Relaxed crystal structures

Bi5Se5S2 (C2/m), relaxed in r2SCAN:
{"group": "C2/m", "cell": {"a": 13.608, "b": 4.31, "c": 12.309, "beta": 106.33}, "sites": [["Bi", "2a", 0, 0, 0], ["Bi", "4i", 0.1213, 0, 0.4332], ["Bi", "4i", 0.3315, 0, 0.1748], ["Se", "2d", 0, 0.5, 0.5], ["Se", "4i", 0.2682, 0, 0.6461], ["Se", "4i", 0.3425, 0, 0.9513], ["S", "4i", 0.0413, 0, 0.7893]]}

InMo6Se4S4 (P1), relaxed in r2SCAN+rVV10:
{"group": "P1", "cell": {"a": 6.66, "b": 6.643, "c": 6.73, "alpha": 92.89, "beta": 95.58, "gamma": 92.41}, "sites": [["In", "1a", 0, 0, 0], ["Mo", "1a", 0.2482, 0.6183, 0.3171], ["Mo", "1a", 0.4288, 0.2953, 0.4501], ["Mo", "1a", 0.4742, 0.6558, 0.6701], ["Mo", "1a", 0.5644, 0.4807, 0.1384], ["Mo", "1a", 0.6008, 0.8317, 0.3568], ["Mo", "1a", 0.7867, 0.5152, 0.4986], ["Se", "1a", 0.1517, 0.4382, 0.6382], ["Se", "1a", 0.3826, 0.8107, 0.0207], ["Se", "1a", 0.6514, 0.3258, 0.7832], ["Se", "1a", 0.761, 0.1883, 0.2799], ["S", "1a", 0.2407, 0.3036, 0.1231], ["S", "1a", 0.302, 0.9372, 0.5156], ["S", "1a", 0.7995, 0.8383, 0.6816], ["S", "1a", 0.8797, 0.6848, 0.1896]]}

LaMo6Se4S4 (P1), relaxed in r2SCAN+rVV10:
{"group": "P1", "cell": {"a": 6.641, "b": 6.657, "c": 6.705, "alpha": 90.56, "beta": 91.14, "gamma": 90.42}, "sites": [["La", "1a", 0, 0, 0], ["Mo", "1a", 0.2447, 0.5401, 0.5782], ["Mo", "1a", 0.4254, 0.2172, 0.4414], ["Mo", "1a", 0.4489, 0.5607, 0.2382], ["Mo", "1a", 0.5688, 0.4031, 0.7611], ["Mo", "1a", 0.594, 0.7521, 0.5573], ["Mo", "1a", 0.7761, 0.423, 0.4214], ["Se", "1a", 0.2514, 0.8613, 0.3741], ["Se", "1a", 0.3912, 0.7413, 0.8794], ["Se", "1a", 0.6252, 0.2258, 0.1189], ["Se", "1a", 0.8943, 0.6105, 0.7575], ["S", "1a", 0.1334, 0.3604, 0.2619], ["S", "1a", 0.2508, 0.2269, 0.7505], ["S", "1a", 0.747, 0.1134, 0.6197], ["S", "1a", 0.7685, 0.737, 0.2484]]}

Pr3SeS2 (P-3m1), relaxed in r2SCAN+rVV10:
{"group": "P-3m1", "cell": {"a": 4.152, "c": 10.11}, "sites": [["Pr", "1a", 0, 0, 0], ["Pr", "2d", "1/3", "2/3", 0.3212], ["Se", "1b", 0, 0, 0.5], ["S", "2d", "1/3", "2/3", 0.8377]]}
